Relaxed structures from a DFT study of H at the coincidence interface of Rh(111) with Ta-terminated WC-type TaN(0001)

They can include metastable forms and reference structures, such as a clean host or a free molecule. Learned potentials proposed many of the starting structures, and made any amorphous part.

A slab (HN39Rh96Ta52, net moment 5.2 μB), relaxed in r2SCAN with the first 42 atoms held:
188
Lattice="10.7495 0 0 -5.3747 9.3093 0 0 0 34.85" pbc="T T F"
N 0.803 2.876 13.643
N 3.677 3.555 13.647
N -1.272 5.027 13.647
N 1.627 5.719 13.626
N 4.501 6.427 13.643
N -0.423 7.855 13.643
N 2.477 8.576 13.647
N 10.725 0.002 13.669
N 2.876 0.699 13.669
N 5.783 1.403 13.678
N 8.663 2.167 13.678
N 6.561 4.279 13.678
N -3.345 7.148 13.669
Ta 4.581 0.181 15.133
Ta 7.5 0.917 15.143
Ta -0.427 1.738 15.133
Ta 2.408 2.373 15.134
Ta 5.281 3.034 15.143
Ta 8.224 3.897 15.143
Ta 0.376 4.587 15.11
Ta 3.234 5.202 15.11
Ta 6.103 5.931 15.133
Ta -1.661 6.716 15.134
Ta 1.272 7.369 15.11
Ta 4.135 8.069 15.134
Ta -3.747 8.822 15.115
Rh 1.627 5.719 17.247
Rh 1.612 1.021 17.314
Rh 0.365 3.272 17.317
Rh 3.107 3.513 17.302
Rh -1.023 5.542 17.302
Rh 4.377 5.85 17.317
Rh 0.139 8.036 17.317
Rh -2.434 8.082 17.314
Rh 2.798 8.104 17.302
Rh 5.704 8.055 17.314
Rh 9.627 0.943 17.37
Rh 4.24 1.18 17.37
Rh 7.139 5.726 17.37
Rh 6.875 1.106 17.512
Rh 8.373 3.261 17.512
Rh 5.757 3.482 17.512
H 7.001 2.616 5.511
Ta 4.511 0.219 6.504
Ta 7.418 0.937 6.507
Ta -0.426 1.657 6.504
Ta 2.462 2.381 6.506
Ta 5.34 3.095 6.507
Ta 8.248 3.815 6.507
Ta 0.378 4.524 6.5
Ta 3.286 5.235 6.5
Ta 6.171 5.971 6.504
Ta -1.682 6.665 6.506
Ta 1.217 7.398 6.5
Ta 4.101 8.112 6.506
Ta -3.748 8.822 6.502
N 2.868 0.705 7.971
N 5.763 1.423 7.967
N 8.654 2.14 7.967
N 0.801 2.854 7.968
N 3.69 3.572 7.965
N 6.588 4.285 7.967
N -1.265 5.006 7.965
N 1.627 5.719 7.963
N 4.521 6.436 7.968
N -3.336 7.152 7.971
N -0.441 7.867 7.968
N 2.455 8.58 7.965
N 5.349 9.301 7.971
Ta 4.523 0.229 9.37
Ta 7.417 0.946 9.37
Ta -0.44 1.663 9.37
Ta 2.454 2.376 9.368
Ta 5.348 3.092 9.371
Ta 8.241 3.81 9.37
Ta 0.387 4.527 9.363
Ta 3.281 5.241 9.363
Ta 6.174 5.957 9.37
Ta -1.682 6.675 9.368
Ta 1.214 7.39 9.363
Ta 4.109 8.107 9.368
Ta -3.748 8.822 9.371
N 2.869 0.704 10.811
N 5.765 1.421 10.811
N 8.655 2.143 10.811
N 0.801 2.855 10.804
N 3.696 3.566 10.805
N 6.585 4.285 10.811
N -1.273 5.004 10.805
N 1.627 5.719 10.795
N 4.521 6.436 10.804
N -3.337 7.151 10.811
N -0.44 7.867 10.804
N 2.458 8.588 10.805
N 5.349 9.302 10.811
Ta -0.439 1.67 12.25
Ta 2.456 2.373 12.246
Ta 0.384 4.53 12.235
Ta 3.279 5.237 12.235
Ta -1.685 6.675 12.246
Ta 1.219 7.391 12.235
Ta 4.111 8.11 12.246
Ta 4.528 0.224 12.25
Ta 7.423 0.948 12.256
Ta 5.347 3.086 12.255
Ta 8.236 3.815 12.255
Ta 6.167 5.955 12.25
Ta -3.748 8.822 12.251
Rh 0.277 0.278 19.592
Rh 2.967 0.303 19.591
Rh 5.605 0.267 19.641
Rh 8.292 0.279 19.634
Rh -1.009 2.581 19.64
Rh 1.67 2.637 19.599
Rh 4.335 2.672 19.634
Rh -2.363 4.901 19.634
Rh 0.316 4.921 19.601
Rh 2.978 4.982 19.601
Rh 5.668 5.005 19.64
Rh -1.061 7.226 19.602
Rh -3.731 7.271 19.592
Rh 1.594 7.258 19.602
Rh 4.279 7.297 19.6
Rh 7.004 2.617 19.704
Rh 0.305 1.828 21.802
Rh 2.981 1.845 21.803
Rh 5.65 1.844 21.83
Rh 8.352 1.831 21.83
Rh -1.039 4.148 21.812
Rh 1.646 4.166 21.799
Rh 4.327 4.194 21.812
Rh 7.013 4.177 21.83
Rh -2.401 6.489 21.803
Rh 0.277 6.484 21.799
Rh 2.969 6.511 21.799
Rh 5.664 6.519 21.802
Rh -3.744 8.824 21.792
Rh -1.079 8.815 21.803
Rh 1.604 8.819 21.812
Rh 4.311 8.827 21.803
Rh 1.637 1.065 24.012
Rh 4.316 1.06 24.011
Rh 7.006 1.062 24.013
Rh 9.704 1.065 24.011
Rh 0.298 3.393 24.007
Rh 2.979 3.395 24.005
Rh 5.662 3.398 24.014
Rh 8.357 3.394 24.013
Rh -1.053 5.719 24.006
Rh 1.633 5.721 23.998
Rh 4.317 5.729 24.007
Rh 7.005 5.729 24.011
Rh -2.401 8.046 24.012
Rh 0.285 8.042 24.008
Rh 2.974 8.049 24.005
Rh 5.664 8.052 24.012
Rh 0.29 0.292 26.194
Rh 2.975 0.289 26.195
Rh 5.662 0.29 26.188
Rh 8.352 0.291 26.187
Rh -1.053 2.618 26.187
Rh 1.635 2.618 26.19
Rh 4.319 2.617 26.187
Rh 7.007 2.619 26.187
Rh -2.4 4.948 26.187
Rh 0.289 4.945 26.187
Rh 2.976 4.947 26.187
Rh 5.662 4.948 26.188
Rh -3.744 7.275 26.194
Rh -1.058 7.272 26.19
Rh 1.631 7.272 26.187
Rh 4.319 7.276 26.19
Rh 0.294 1.845 28.344
Rh 2.983 1.842 28.346
Rh 5.668 1.841 28.342
Rh 8.355 1.844 28.342
Rh -1.051 4.169 28.341
Rh 1.638 4.17 28.34
Rh 4.324 4.17 28.341
Rh 7.01 4.17 28.342
Rh -2.397 6.496 28.345
Rh 0.292 6.496 28.341
Rh 2.979 6.498 28.341
Rh 5.665 6.498 28.345
Rh -3.739 8.825 28.349
Rh -1.05 8.822 28.345
Rh 1.635 8.824 28.341
Rh 4.323 8.827 28.346

A slab (HN39Rh96Ta52, net moment 5.4 μB), relaxed in r2SCAN with the first 42 atoms held:
188
Lattice="10.7495 0 0 -5.3747 9.3093 0 0 0 34.85" pbc="T T F"
N 0.803 2.876 13.643
N 3.677 3.555 13.647
N -1.272 5.027 13.647
N 1.627 5.719 13.626
N 4.501 6.427 13.643
N -0.423 7.855 13.643
N 2.477 8.576 13.647
N 10.725 0.002 13.669
N 2.876 0.699 13.669
N 5.783 1.403 13.678
N 8.663 2.167 13.678
N 6.561 4.279 13.678
N -3.345 7.148 13.669
Ta 4.581 0.181 15.133
Ta 7.5 0.917 15.143
Ta -0.427 1.738 15.133
Ta 2.408 2.373 15.134
Ta 5.281 3.034 15.143
Ta 8.224 3.897 15.143
Ta 0.376 4.587 15.11
Ta 3.234 5.202 15.11
Ta 6.103 5.931 15.133
Ta -1.661 6.716 15.134
Ta 1.272 7.369 15.11
Ta 4.135 8.069 15.134
Ta -3.747 8.822 15.115
Rh 1.627 5.719 17.247
Rh 1.612 1.021 17.314
Rh 0.365 3.272 17.317
Rh 3.107 3.513 17.302
Rh -1.023 5.542 17.302
Rh 4.377 5.85 17.317
Rh 0.139 8.036 17.317
Rh -2.434 8.082 17.314
Rh 2.798 8.104 17.302
Rh 5.704 8.055 17.314
Rh 9.627 0.943 17.37
Rh 4.24 1.18 17.37
Rh 7.139 5.726 17.37
Rh 6.875 1.106 17.512
Rh 8.373 3.261 17.512
Rh 5.757 3.482 17.512
Ta 4.521 0.229 6.504
Ta 7.415 0.946 6.505
Ta -0.44 1.661 6.504
Ta 2.454 2.376 6.503
Ta 5.349 3.093 6.505
Ta 8.241 3.809 6.505
Ta 0.386 4.525 6.5
Ta 3.281 5.241 6.5
Ta 6.175 5.957 6.504
Ta -1.682 6.674 6.503
Ta 1.214 7.391 6.5
Ta 4.108 8.107 6.503
Ta -3.748 8.822 6.505
N 2.868 0.705 7.97
N 5.762 1.422 7.971
N 8.656 2.139 7.971
N 0.8 2.854 7.968
N 3.695 3.569 7.968
N 6.588 4.287 7.971
N -1.269 5.003 7.968
N 1.627 5.719 7.964
N 4.522 6.436 7.968
N -3.335 7.152 7.97
N -0.441 7.868 7.968
N 2.455 8.585 7.968
N 5.349 9.301 7.97
Ta 4.522 0.228 9.37
Ta 7.417 0.946 9.371
Ta -0.44 1.663 9.37
Ta 2.455 2.376 9.367
Ta 5.348 3.092 9.371
Ta 8.241 3.81 9.371
Ta 0.386 4.526 9.363
Ta 3.281 5.241 9.363
Ta 6.174 5.957 9.37
Ta -1.682 6.674 9.367
Ta 1.215 7.391 9.363
Ta 4.109 8.107 9.367
Ta -3.748 8.822 9.37
N 2.87 0.704 10.811
N 5.765 1.421 10.812
N 8.655 2.143 10.812
N 0.8 2.855 10.804
N 3.696 3.566 10.805
N 6.585 4.285 10.812
N -1.272 5.005 10.805
N 1.627 5.719 10.796
N 4.521 6.435 10.804
N -3.337 7.151 10.811
N -0.44 7.867 10.804
N 2.458 8.588 10.805
N 5.349 9.303 10.811
Ta -0.439 1.67 12.25
Ta 2.456 2.373 12.246
Ta 0.384 4.53 12.235
Ta 3.279 5.237 12.235
Ta -1.685 6.675 12.246
Ta 1.219 7.391 12.235
Ta 4.111 8.11 12.246
Ta 4.528 0.224 12.25
Ta 7.423 0.948 12.256
Ta 5.347 3.086 12.256
Ta 8.236 3.815 12.256
Ta 6.167 5.955 12.25
Ta -3.748 8.822 12.251
Rh 0.276 0.277 19.592
Rh 2.966 0.302 19.591
Rh 5.604 0.266 19.641
Rh 8.291 0.278 19.635
Rh -1.011 2.58 19.64
Rh 1.669 2.636 19.599
Rh 4.335 2.671 19.633
Rh -2.365 4.9 19.634
Rh 0.315 4.92 19.601
Rh 2.976 4.982 19.6
Rh 5.668 5.004 19.64
Rh -1.062 7.226 19.601
Rh -3.732 7.27 19.593
Rh 1.592 7.258 19.601
Rh 4.278 7.297 19.6
Rh 7.003 2.617 19.705
Rh 0.304 1.826 21.801
Rh 2.979 1.844 21.801
Rh 5.647 1.843 21.831
Rh 8.352 1.83 21.831
Rh -1.04 4.148 21.811
Rh 1.644 4.165 21.798
Rh 4.324 4.194 21.81
Rh 7.011 4.178 21.83
Rh -2.403 6.488 21.805
Rh 0.274 6.482 21.797
Rh 2.967 6.509 21.797
Rh 5.663 6.518 21.804
Rh -3.746 8.822 21.793
Rh -1.081 8.812 21.803
Rh 1.602 8.816 21.813
Rh 4.311 8.825 21.803
Rh 1.634 1.063 24.011
Rh 4.314 1.058 24.008
Rh 7.003 1.061 24.014
Rh 9.7 1.064 24.008
Rh 0.295 3.391 24.006
Rh 2.976 3.394 24.004
Rh 5.659 3.395 24.011
Rh 8.354 3.39 24.01
Rh -1.056 5.717 24.004
Rh 1.63 5.719 23.996
Rh 4.314 5.727 24.006
Rh 7.002 5.726 24.015
Rh -2.402 8.044 24.016
Rh 0.284 8.04 24.005
Rh 2.97 8.048 24.002
Rh 5.661 8.05 24.016
Rh 0.289 0.288 26.193
Rh 2.97 0.285 26.193
Rh 5.657 0.286 26.187
Rh 8.351 0.288 26.185
Rh -1.056 2.616 26.186
Rh 1.632 2.615 26.186
Rh 4.315 2.614 26.186
Rh 7.004 2.618 26.186
Rh -2.404 4.947 26.186
Rh 0.285 4.943 26.184
Rh 2.973 4.945 26.183
Rh 5.659 4.947 26.187
Rh -3.748 7.272 26.203
Rh -1.063 7.268 26.189
Rh 1.627 7.27 26.186
Rh 4.318 7.273 26.189
Rh 0.291 1.844 28.342
Rh 2.98 1.841 28.344
Rh 5.665 1.839 28.339
Rh 8.352 1.841 28.34
Rh -1.052 4.166 28.339
Rh 1.636 4.168 28.336
Rh 4.321 4.167 28.339
Rh 7.007 4.153 28.337
Rh 0.291 6.493 28.338
Rh 2.975 6.496 28.338
Rh -1.041 8.827 28.34
Rh 1.632 8.822 28.339
Rh 4.306 8.832 28.341
Rh -2.374 6.478 28.38
Rh 5.639 6.482 28.381
Rh -3.743 8.852 28.385
H -3.743 7.269 29.319

A slab (HN39Rh96Ta52, net moment 5.7 μB), relaxed in r2SCAN with the first 42 atoms held:
188
Lattice="10.7495 0 0 -5.3747 9.3093 0 0 0 34.85" pbc="T T F"
N 0.803 2.876 13.643
N 3.677 3.555 13.647
N -1.272 5.027 13.647
N 1.627 5.719 13.626
N 4.501 6.427 13.643
N -0.423 7.855 13.643
N 2.477 8.576 13.647
N 10.725 0.002 13.669
N 2.876 0.699 13.669
N 5.783 1.403 13.678
N 8.663 2.167 13.678
N 6.561 4.279 13.678
N -3.345 7.148 13.669
Ta 4.581 0.181 15.133
Ta 7.5 0.917 15.143
Ta -0.427 1.738 15.133
Ta 2.408 2.373 15.134
Ta 5.281 3.034 15.143
Ta 8.224 3.897 15.143
Ta 0.376 4.587 15.11
Ta 3.234 5.202 15.11
Ta 6.103 5.931 15.133
Ta -1.661 6.716 15.134
Ta 1.272 7.369 15.11
Ta 4.135 8.069 15.134
Ta -3.747 8.822 15.115
Rh 1.627 5.719 17.247
Rh 1.612 1.021 17.314
Rh 0.365 3.272 17.317
Rh 3.107 3.513 17.302
Rh -1.023 5.542 17.302
Rh 4.377 5.85 17.317
Rh 0.139 8.036 17.317
Rh -2.434 8.082 17.314
Rh 2.798 8.104 17.302
Rh 5.704 8.055 17.314
Rh 9.627 0.943 17.37
Rh 4.24 1.18 17.37
Rh 7.139 5.726 17.37
Rh 6.875 1.106 17.512
Rh 8.373 3.261 17.512
Rh 5.757 3.482 17.512
Ta 4.521 0.229 6.504
Ta 7.415 0.946 6.505
Ta -0.44 1.661 6.504
Ta 2.454 2.377 6.503
Ta 5.349 3.093 6.505
Ta 8.241 3.809 6.505
Ta 0.386 4.525 6.5
Ta 3.281 5.241 6.5
Ta 6.175 5.957 6.504
Ta -1.681 6.674 6.503
Ta 1.214 7.391 6.5
Ta 4.108 8.107 6.503
Ta -3.748 8.822 6.505
N 2.868 0.705 7.97
N 5.762 1.422 7.971
N 8.656 2.139 7.971
N 0.8 2.854 7.968
N 3.695 3.569 7.968
N 6.588 4.287 7.971
N -1.269 5.003 7.968
N 1.627 5.719 7.964
N 4.522 6.436 7.968
N -3.335 7.152 7.97
N -0.441 7.868 7.968
N 2.455 8.585 7.968
N 5.349 9.301 7.97
Ta 4.522 0.228 9.37
Ta 7.417 0.946 9.371
Ta -0.44 1.663 9.37
Ta 2.455 2.376 9.367
Ta 5.348 3.092 9.371
Ta 8.241 3.81 9.371
Ta 0.386 4.526 9.363
Ta 3.281 5.241 9.363
Ta 6.174 5.958 9.37
Ta -1.682 6.674 9.367
Ta 1.215 7.391 9.363
Ta 4.109 8.107 9.367
Ta -3.748 8.822 9.37
N 2.87 0.704 10.811
N 5.765 1.421 10.812
N 8.655 2.143 10.812
N 0.8 2.855 10.804
N 3.696 3.566 10.805
N 6.585 4.285 10.812
N -1.272 5.005 10.805
N 1.627 5.719 10.796
N 4.521 6.435 10.804
N -3.337 7.151 10.811
N -0.44 7.867 10.804
N 2.458 8.588 10.805
N 5.349 9.303 10.81
Ta -0.439 1.67 12.25
Ta 2.456 2.373 12.246
Ta 0.384 4.53 12.235
Ta 3.279 5.237 12.235
Ta -1.685 6.675 12.246
Ta 1.219 7.391 12.235
Ta 4.111 8.11 12.246
Ta 4.528 0.224 12.25
Ta 7.423 0.948 12.256
Ta 5.347 3.086 12.256
Ta 8.236 3.815 12.256
Ta 6.167 5.955 12.25
Ta -3.748 8.822 12.251
Rh 0.275 0.278 19.592
Rh 2.964 0.303 19.591
Rh 5.602 0.267 19.64
Rh 8.29 0.279 19.634
Rh -1.012 2.58 19.64
Rh 1.667 2.636 19.6
Rh 4.332 2.673 19.634
Rh -2.366 4.901 19.634
Rh 0.314 4.921 19.601
Rh 2.976 4.982 19.602
Rh 5.665 5.004 19.641
Rh -1.063 7.226 19.6
Rh -3.733 7.27 19.592
Rh 1.591 7.258 19.601
Rh 4.276 7.298 19.601
Rh 7.002 2.617 19.704
Rh 0.301 1.827 21.803
Rh 2.976 1.843 21.802
Rh 5.647 1.842 21.83
Rh 8.349 1.83 21.831
Rh -1.043 4.148 21.813
Rh 1.64 4.166 21.798
Rh 4.322 4.194 21.812
Rh 7.011 4.177 21.83
Rh -2.405 6.489 21.802
Rh 0.272 6.485 21.798
Rh 2.963 6.512 21.799
Rh 5.66 6.521 21.802
Rh -3.749 8.824 21.792
Rh -1.082 8.814 21.802
Rh 1.6 8.819 21.812
Rh 4.307 8.828 21.803
Rh 1.631 1.065 24.014
Rh 4.31 1.059 24.01
Rh 7.001 1.062 24.015
Rh 9.699 1.065 24.013
Rh 0.293 3.392 24.009
Rh 2.976 3.396 23.998
Rh 5.655 3.399 24.007
Rh 8.351 3.393 24.015
Rh -1.059 5.718 24.004
Rh 1.628 5.721 23.996
Rh 4.312 5.726 24.001
Rh 7 5.728 24.01
Rh -2.406 8.045 24.011
Rh 0.28 8.041 24.006
Rh 2.969 8.049 24.007
Rh 5.658 8.052 24.014
Rh 0.283 0.292 26.201
Rh 2.968 0.288 26.193
Rh 5.658 0.289 26.187
Rh 8.348 0.291 26.194
Rh -1.059 2.616 26.195
Rh 1.628 2.616 26.188
Rh 4.313 2.617 26.184
Rh 7.002 2.617 26.186
Rh -2.405 4.946 26.186
Rh 0.283 4.943 26.186
Rh 2.97 4.946 26.183
Rh 5.656 4.947 26.185
Rh -3.751 7.275 26.193
Rh -1.064 7.271 26.186
Rh 1.625 7.272 26.185
Rh 4.312 7.277 26.188
Rh 2.98 1.841 28.343
Rh 5.658 1.841 28.338
Rh -1.057 4.185 28.343
Rh 1.634 4.173 28.337
Rh 4.318 4.17 28.338
Rh 7.002 4.173 28.339
Rh -2.402 6.496 28.343
Rh 0.285 6.496 28.338
Rh 2.971 6.495 28.337
Rh 5.661 6.494 28.343
Rh -1.056 8.821 28.343
Rh 1.617 8.816 28.343
Rh 0.313 1.859 28.37
Rh 8.324 1.859 28.367
Rh -3.731 8.817 28.351
Rh 4.318 8.796 28.371
H 9.691 1.069 29.321
